Relaxed point defects in Cd2ZnTe3 (Cc)

Each is one defect in a periodic cell, named by the atoms that it adds and removes. Nearby atoms may have rearranged, and its site needn't be the most stable one. Unless it was free, the lattice is the bulk crystal's, which may come from another functional.

One interstitial Zn atom (Cd32Te48Zn17, charge +2), relaxed in r2SCAN+rVV10:
97
Lattice="5.1131 0 -14.6743 -15.581 0 -0.0148 -7.7905 13.5423 -0.0074" pbc="T T T"
Zn -13.019 10.258 -12.846
Te -10.454 5.747 -12.054
Te -2.694 5.795 -12.052
Te -14.333 12.52 -12.057
Te -6.565 12.593 -12.06
Te -10.321 1.135 -11.886
Te -2.505 1.205 -11.887
Te -6.572 3.253 -11.884
Te 1.226 3.284 -11.89
Te -6.457 7.91 -11.888
Te -14.211 7.984 -11.891
Te -10.501 10.039 -11.89
Te -2.756 10.035 -11.898
Zn -0.02 1.131 -11.005
Cd -11.7 3.447 -10.999
Cd -3.911 3.477 -10.99
Cd -7.842 5.621 -10.99
Cd -0.125 5.557 -10.979
Zn -11.673 7.782 -10.968
Zn -3.96 7.86 -11.012
Cd -7.633 10.267 -10.963
Cd -3.95 12.42 -10.988
Zn -7.907 1.239 -10.92
Cd -15.753 10.255 -10.925
Cd -11.654 12.528 -10.913
Te -0.048 1.042 -8.37
Te -11.739 7.79 -8.355
Te -3.963 7.8 -8.37
Te -7.839 1.022 -8.327
Te -11.763 3.531 -8.208
Te -3.97 3.551 -8.201
Te -7.71 5.64 -8.2
Te -15.489 5.667 -8.218
Te -15.657 10.315 -8.156
Te -7.891 10.309 -8.195
Te -19.404 12.415 -8.204
Te -11.601 12.416 -8.145
Cd -1.301 3.349 -7.35
Zn -12.998 5.69 -7.359
Zn -5.22 5.708 -7.361
Cd -16.922 7.923 -7.356
Zn -16.922 12.485 -7.351
Zn -9.085 12.507 -7.351
Cd -13.009 1.163 -7.346
Cd -5.199 1.187 -7.322
Cd -9.105 3.36 -7.331
Cd -9.105 7.915 -7.333
Cd -12.979 10.1 -7.328
Cd -5.199 10.111 -7.346
Te -13.017 5.76 -4.719
Te -5.239 5.768 -4.715
Te -9.128 12.542 -4.711
Te -16.904 12.561 -4.693
Te -12.885 1.151 -4.541
Te -5.089 1.157 -4.52
Te -9.147 3.258 -4.534
Te -1.351 3.251 -4.549
Te -16.756 7.879 -4.535
Te -8.997 7.921 -4.532
Te -13.038 10.025 -4.531
Te -5.278 10.026 -4.522
Cd -18.153 10.197 -3.903
Zn -10.401 1.107 -3.703
Zn -2.592 1.091 -3.697
Cd -14.27 3.449 -3.699
Cd -6.48 3.458 -3.685
Cd -10.395 5.631 -3.681
Cd -2.623 5.6 -3.696
Zn -14.248 7.847 -3.71
Zn -6.506 7.837 -3.706
Cd -10.366 10.229 -3.688
Cd -14.263 12.408 -3.697
Cd -6.505 12.424 -3.691
Te -14.279 7.747 -1.058
Te -6.564 7.79 -1.052
Te -10.399 1.04 -1.05
Te -2.607 1.025 -1.045
Te -14.324 3.529 -0.889
Te -6.532 3.549 -0.876
Te -18.03 5.604 -0.892
Te -10.275 5.634 -0.867
Te -18.217 10.281 -0.868
Te -10.441 10.311 -0.881
Te -21.972 12.411 -0.885
Te -14.14 12.455 -0.879
Cd -19.527 7.807 -0.113
Cd -15.412 10.104 -0.118
Zn -19.496 12.541 -0.105
Cd -15.569 1.169 -0.028
Cd -7.776 1.185 -0.022
Cd -11.667 3.342 -0.023
Cd -3.871 3.322 -0.026
Zn -15.545 5.681 -0.028
Zn -7.79 5.689 -0.026
Cd -11.653 7.929 -0.03
Cd -7.78 10.116 -0.031
Zn -11.638 12.487 -0.036

Te in place of one Cd atom (Cd31Te49Zn16, charge +2), relaxed in r2SCAN+rVV10:
96
Lattice="5.1131 0 -14.6743 -15.581 0 -0.0148 -7.7905 13.5423 -0.0074" pbc="T T T"
Te -10.431 1.139 -14.676
Cd -2.633 1.148 -14.665
Cd -14.365 7.925 -14.668
Cd -6.578 7.911 -14.666
Cd -10.449 10.08 -14.676
Zn -6.6 12.383 -14.653
Cd -6.418 3.327 -14.645
Cd 1.198 3.403 -14.644
Zn -10.531 5.774 -14.643
Cd -2.719 10.009 -14.649
Zn -14.219 12.491 -14.647
Te -10.455 5.777 -12.027
Te -2.675 5.765 -12.044
Te -14.338 12.51 -12.029
Te -6.595 12.528 -12.034
Te -2.549 1.141 -11.865
Te 1.175 3.239 -11.861
Te -6.579 3.269 -11.864
Te -14.218 7.904 -11.873
Te -6.43 7.913 -11.871
Te -10.487 10.008 -11.881
Te -2.677 10.001 -11.863
Te -10.293 1.13 -11.734
Zn -7.685 1.078 -10.986
Zn -0.067 1.073 -11.01
Cd -11.773 3.527 -11.007
Cd -3.893 3.454 -10.998
Cd -7.826 5.643 -10.989
Cd -0.06 5.64 -10.996
Zn -3.944 7.833 -11.015
Zn -11.737 7.863 -11.004
Cd -15.592 10.194 -10.999
Cd -7.826 10.189 -11.004
Cd -4.004 12.299 -10.995
Cd -11.694 12.386 -10.998
Te -7.86 1.012 -8.363
Te -0.071 1.009 -8.367
Te -11.751 7.781 -8.365
Te -3.959 7.787 -8.37
Te -11.77 3.521 -8.209
Te -3.985 3.531 -8.199
Te -15.511 5.634 -8.208
Te -7.714 5.636 -8.193
Te -15.668 10.29 -8.207
Te -7.875 10.29 -8.204
Te -19.397 12.41 -8.216
Te -11.614 12.393 -8.196
Cd -13.024 1.148 -7.378
Cd -5.201 1.148 -7.358
Cd -1.31 3.332 -7.37
Zn -13.023 5.697 -7.375
Zn -5.222 5.701 -7.364
Cd -16.918 7.916 -7.351
Cd -13 10.092 -7.351
Cd -5.209 10.094 -7.352
Zn -16.901 12.45 -7.375
Zn -9.113 12.455 -7.384
Cd -9.096 3.343 -7.349
Cd -9.124 7.918 -7.348
Te -13.035 5.761 -4.714
Te -5.246 5.773 -4.714
Te -16.921 12.53 -4.727
Te -9.156 12.515 -4.722
Te -12.861 1.138 -4.547
Te -5.118 1.138 -4.53
Te -9.153 3.249 -4.545
Te -1.379 3.264 -4.544
Te -16.79 7.916 -4.539
Te -8.995 7.906 -4.537
Te -13.065 10.004 -4.542
Te -5.261 10.018 -4.529
Zn -2.602 1.084 -3.8
Cd -14.283 3.424 -3.787
Cd -6.517 12.41 -3.797
Zn -10.359 1.077 -3.708
Cd -6.484 3.461 -3.696
Cd -10.401 5.622 -3.7
Cd -2.628 5.644 -3.692
Zn -14.303 7.843 -3.705
Zn -6.509 7.846 -3.697
Cd -18.164 10.22 -3.704
Cd -10.398 10.19 -3.706
Cd -14.299 12.378 -3.693
Te -10.38 1.018 -1.051
Te -2.787 1.005 -1.096
Te -14.31 7.757 -1.048
Te -6.51 7.78 -1.045
Te -6.554 3.532 -0.885
Te -14.252 3.65 -0.899
Te -18.078 5.641 -0.889
Te -10.27 5.654 -0.885
Te -18.234 10.291 -0.889
Te -10.451 10.286 -0.893
Te -21.877 12.294 -0.912
Te -14.176 12.387 -0.873
Zn -7.782 5.699 -0.013

Te in place of one Zn atom (Cd32Te49Zn15, charge +2), relaxed in r2SCAN+rVV10:
96
Lattice="5.1131 0 -14.6743 -15.581 0 -0.0148 -7.7905 13.5423 -0.0074" pbc="T T T"
Cd -6.54 3.31 -14.68
Cd -6.56 7.942 -14.672
Te -10.448 5.771 -12.086
Te -2.72 5.766 -12.054
Te -14.38 12.543 -12.065
Te -6.587 12.536 -12.06
Te -10.331 1.109 -11.88
Te -2.549 1.141 -11.874
Te -6.61 3.241 -11.875
Te 1.168 3.233 -11.898
Te -14.241 7.936 -11.909
Te -6.442 7.919 -11.864
Te -2.716 10.018 -11.881
Te -10.49 10.055 -11.898
Cd -11.724 3.44 -11.231
Cd -0.063 5.632 -11.185
Zn -11.735 7.865 -11.218
Cd -15.634 10.24 -11.064
Zn -7.838 1.079 -11.036
Zn -0.063 1.06 -11.042
Cd -3.937 3.433 -11.039
Cd -7.822 5.625 -11.042
Zn -3.948 7.863 -11.032
Cd -7.817 10.222 -11.034
Cd -11.766 12.416 -11.037
Cd -3.974 12.381 -11.028
Te -11.6 8.005 -8.516
Te -7.85 0.991 -8.385
Te -0.07 0.99 -8.39
Te -3.98 7.79 -8.38
Te -11.639 3.309 -8.347
Te -15.784 5.622 -8.311
Te -15.669 10.317 -8.25
Te -4.018 3.523 -8.227
Te -7.693 5.637 -8.225
Te -7.865 10.326 -8.225
Te -19.392 12.391 -8.234
Te -11.606 12.423 -8.227
Te -13.005 5.683 -7.36
Zn -16.913 12.471 -7.359
Cd -13.082 1.031 -7.295
Cd -5.236 1.139 -7.332
Cd -1.404 3.19 -7.307
Cd -8.946 3.326 -7.285
Zn -5.195 5.699 -7.342
Cd -8.972 7.935 -7.29
Cd -16.986 8.047 -7.306
Cd -5.208 10.111 -7.335
Cd -13.042 10.201 -7.313
Zn -9.128 12.46 -7.347
Te -5.239 5.762 -4.705
Te -16.921 12.533 -4.721
Te -9.135 12.539 -4.709
Te -12.876 1.124 -4.52
Te -5.105 1.142 -4.535
Te -9.152 3.235 -4.515
Te -1.387 3.245 -4.526
Te -16.791 7.917 -4.526
Te -8.982 7.93 -4.507
Te -13.034 10.035 -4.534
Te -5.258 10.022 -4.541
Te -13.04 5.747 -4.367
Zn -10.382 1.058 -3.665
Zn -2.62 1.063 -3.682
Cd -6.459 3.446 -3.668
Cd -2.621 5.628 -3.672
Zn -6.465 7.854 -3.675
Cd -18.181 10.24 -3.685
Cd -10.37 10.237 -3.657
Cd -14.307 12.417 -3.676
Cd -6.521 12.375 -3.662
Cd -14.345 3.311 -3.603
Cd -10.265 5.625 -3.596
Zn -14.338 7.967 -3.628
Te -10.412 1.008 -1.03
Te -2.627 1.008 -1.038
Te -14.312 7.809 -1.006
Te -6.52 7.786 -1.034
Te -6.549 3.529 -0.869
Te -18.064 5.631 -0.884
Te -18.231 10.305 -0.884
Te -10.437 10.305 -0.864
Te -21.961 12.396 -0.876
Te -14.167 12.42 -0.877
Te -14.337 3.507 -0.824
Te -10.281 5.636 -0.81
Cd -3.873 3.324 -0.054
Zn -15.571 5.697 -0.07
Cd -19.465 7.924 -0.067
Cd -15.591 1.115 -0.019
Cd -7.784 1.154 -0.011
Zn -7.769 5.699 -0.03
Cd -15.568 10.144 -0.034
Cd -7.768 10.097 -0.014
Zn -19.471 12.467 -0.039
Zn -11.68 12.47 -0.034

One Zn vacancy (Cd32Te48Zn15, charge -2), relaxed in r2SCAN+rVV10:
95
Lattice="5.1131 0 -14.6743 -15.581 0 -0.0148 -7.7905 13.5423 -0.0074" pbc="T T T"
Zn -10.448 5.691 -14.658
Cd -14.352 7.909 -14.657
Cd 1.248 3.338 -14.65
Te -14.363 12.519 -12.051
Te -10.492 5.757 -12.021
Te -2.67 5.761 -12.04
Te -6.571 12.543 -12.048
Te -10.334 1.14 -11.877
Te -2.532 1.145 -11.867
Te -6.602 3.248 -11.881
Te 1.214 3.279 -11.852
Te -14.206 7.887 -11.86
Te -6.448 7.909 -11.869
Te -10.484 10.033 -11.887
Te -2.691 10.013 -11.876
Zn -7.839 1.069 -11.029
Zn -0.022 1.114 -11.006
Cd -3.929 3.451 -11.012
Cd -7.87 5.621 -10.992
Zn -3.95 7.842 -11.027
Cd -15.588 10.181 -11
Cd -7.819 10.229 -11.009
Cd -11.727 12.4 -11.004
Cd -3.937 12.391 -11.005
Cd -11.695 3.424 -10.874
Cd -0.078 5.63 -10.86
Zn -11.694 7.881 -10.914
Te -7.858 1.004 -8.377
Te -0.044 1.047 -8.358
Te -3.954 7.779 -8.373
Te -11.831 7.611 -8.343
Te -3.984 3.524 -8.203
Te -7.741 5.622 -8.186
Te -15.651 10.257 -8.194
Te -7.881 10.299 -8.202
Te -19.397 12.403 -8.208
Te -11.608 12.393 -8.194
Te -11.868 3.71 -8.137
Te -15.282 5.628 -8.141
Cd -5.227 1.141 -7.354
Cd -12.918 1.257 -7.431
Cd -9.235 3.303 -7.425
Cd -1.264 3.462 -7.415
Zn -5.243 5.694 -7.375
Cd -16.855 7.78 -7.421
Cd -9.238 7.925 -7.42
Cd -12.918 9.982 -7.426
Cd -5.206 10.099 -7.357
Zn -16.885 12.428 -7.384
Zn -9.093 12.5 -7.379
Te -13.041 5.776 -4.893
Te -5.235 5.761 -4.708
Te -16.928 12.533 -4.72
Te -9.137 12.537 -4.712
Te -12.894 1.174 -4.568
Te -9.181 3.27 -4.57
Te -1.34 3.253 -4.566
Te -16.757 7.901 -4.567
Te -9.005 7.883 -4.568
Te -13.059 9.985 -4.574
Te -5.098 1.143 -4.53
Te -5.263 10.018 -4.537
Zn -10.402 1.098 -3.716
Zn -2.584 1.113 -3.699
Cd -6.521 3.445 -3.709
Cd -14.22 3.565 -3.722
Cd -10.542 5.632 -3.707
Cd -2.588 5.624 -3.694
Zn -14.229 7.735 -3.7
Zn -6.524 7.846 -3.704
Cd -18.151 10.181 -3.717
Cd -10.387 10.189 -3.728
Cd -14.279 12.365 -3.723
Cd -6.486 12.431 -3.714
Te -10.41 1.015 -1.046
Te -2.622 1.017 -1.036
Te -14.313 7.78 -1.032
Te -6.513 7.781 -1.038
Te -14.337 3.528 -0.89
Te -6.535 3.53 -0.883
Te -18.055 5.632 -0.882
Te -10.274 5.632 -0.881
Te -18.225 10.288 -0.894
Te -10.433 10.292 -0.894
Te -21.953 12.405 -0.894
Te -14.166 12.408 -0.89
Cd -15.567 1.152 -0.015
Cd -7.779 1.15 -0.008
Cd -11.668 3.335 -0.02
Zn -7.788 5.694 -0.019
Cd -11.681 7.913 -0.011
Cd -15.549 10.1 -0.015
Cd -7.761 10.102 -0.015
Zn -19.453 12.459 -0.034
Zn -11.668 12.463 -0.03

One Cd vacancy (Cd31Te48Zn16, charge -2), relaxed in r2SCAN+rVV10:
95
Lattice="5.1131 0 -14.6743 -15.581 0 -0.0148 -7.7905 13.5423 -0.0074" pbc="T T T"
Te -10.312 1.142 -12.206
Te -10.486 5.732 -12.065
Te -6.561 12.545 -12.063
Te -14.393 12.552 -12.065
Te -2.69 5.77 -12.036
Te -2.546 1.137 -11.863
Te -6.619 3.228 -11.892
Te 1.214 3.244 -11.882
Te -14.232 7.91 -11.874
Te -6.442 7.912 -11.866
Te -10.503 10.012 -11.878
Te -2.723 10.047 -11.898
Zn -7.989 1.08 -11.06
Cd -11.634 3.297 -11.074
Cd -7.857 5.608 -11.051
Cd -15.633 10.229 -11.061
Cd -3.865 12.538 -11.079
Zn -0.036 1.081 -11.034
Cd -3.96 3.443 -11.033
Cd -0.046 5.601 -11.02
Zn -11.718 7.813 -11.042
Zn -3.931 7.886 -11.031
Cd -7.816 10.246 -11.037
Cd -11.778 12.394 -11.032
Te -7.868 1.015 -8.384
Te -0.066 1.013 -8.365
Te -11.755 7.776 -8.373
Te -3.966 7.794 -8.362
Te -19.405 12.415 -8.252
Te -11.776 3.513 -8.244
Te -3.985 3.526 -8.208
Te -15.512 5.626 -8.207
Te -7.722 5.634 -8.216
Te -15.674 10.299 -8.228
Te -7.886 10.304 -8.211
Te -11.605 12.405 -8.203
Zn -13.007 5.67 -7.358
Zn -5.229 5.694 -7.354
Cd -13.002 10.101 -7.351
Zn -16.92 12.472 -7.366
Cd -13.014 1.145 -7.316
Cd -5.243 1.147 -7.33
Cd -9.114 3.327 -7.346
Cd -1.316 3.319 -7.296
Cd -16.908 7.92 -7.347
Cd -9.119 7.921 -7.341
Cd -5.207 10.128 -7.334
Zn -9.109 12.476 -7.312
Te -13.044 5.739 -4.698
Te -5.236 5.759 -4.695
Te -16.935 12.53 -4.706
Te -9.121 12.554 -4.672
Te -12.913 1.143 -4.51
Te -5.091 1.141 -4.513
Te -1.353 3.221 -4.5
Te -9.161 3.25 -4.532
Te -16.794 7.906 -4.531
Te -9.001 7.915 -4.525
Te -13.045 10.023 -4.538
Te -5.283 10.048 -4.521
Zn -10.419 1.079 -3.666
Cd -6.489 3.438 -3.654
Cd -10.412 5.629 -3.659
Zn -14.287 7.846 -3.69
Zn -6.494 7.857 -3.68
Cd -18.187 10.209 -3.671
Cd -10.366 10.244 -3.65
Cd -14.303 12.404 -3.667
Cd -2.597 5.591 -3.644
Zn -2.62 1.07 -3.521
Cd -14.269 3.453 -3.507
Cd -6.507 12.405 -3.488
Te -10.444 1.023 -1.02
Te -14.308 7.767 -1.038
Te -6.532 7.804 -1.026
Te -2.365 0.99 -0.935
Te -18.054 5.605 -0.854
Te -18.251 10.3 -0.867
Te -14.165 12.404 -0.858
Te -14.506 3.283 -0.76
Te -6.514 3.525 -0.843
Te -10.293 5.61 -0.847
Te -10.41 10.314 -0.849
Te -22.096 12.667 -0.749
Cd -3.798 3.194 -0.055
Cd -11.829 3.34 -0.064
Zn -15.488 5.576 -0.086
Cd -7.662 10.237 -0.068
Zn -19.6 12.459 -0.088
Zn -11.623 12.574 -0.087
Cd -7.811 1.15 -0.017
Zn -7.785 5.695 -0.027
Cd -19.46 7.888 -0.034
Cd -11.661 7.942 -0.026
Cd -15.566 10.091 -0.03
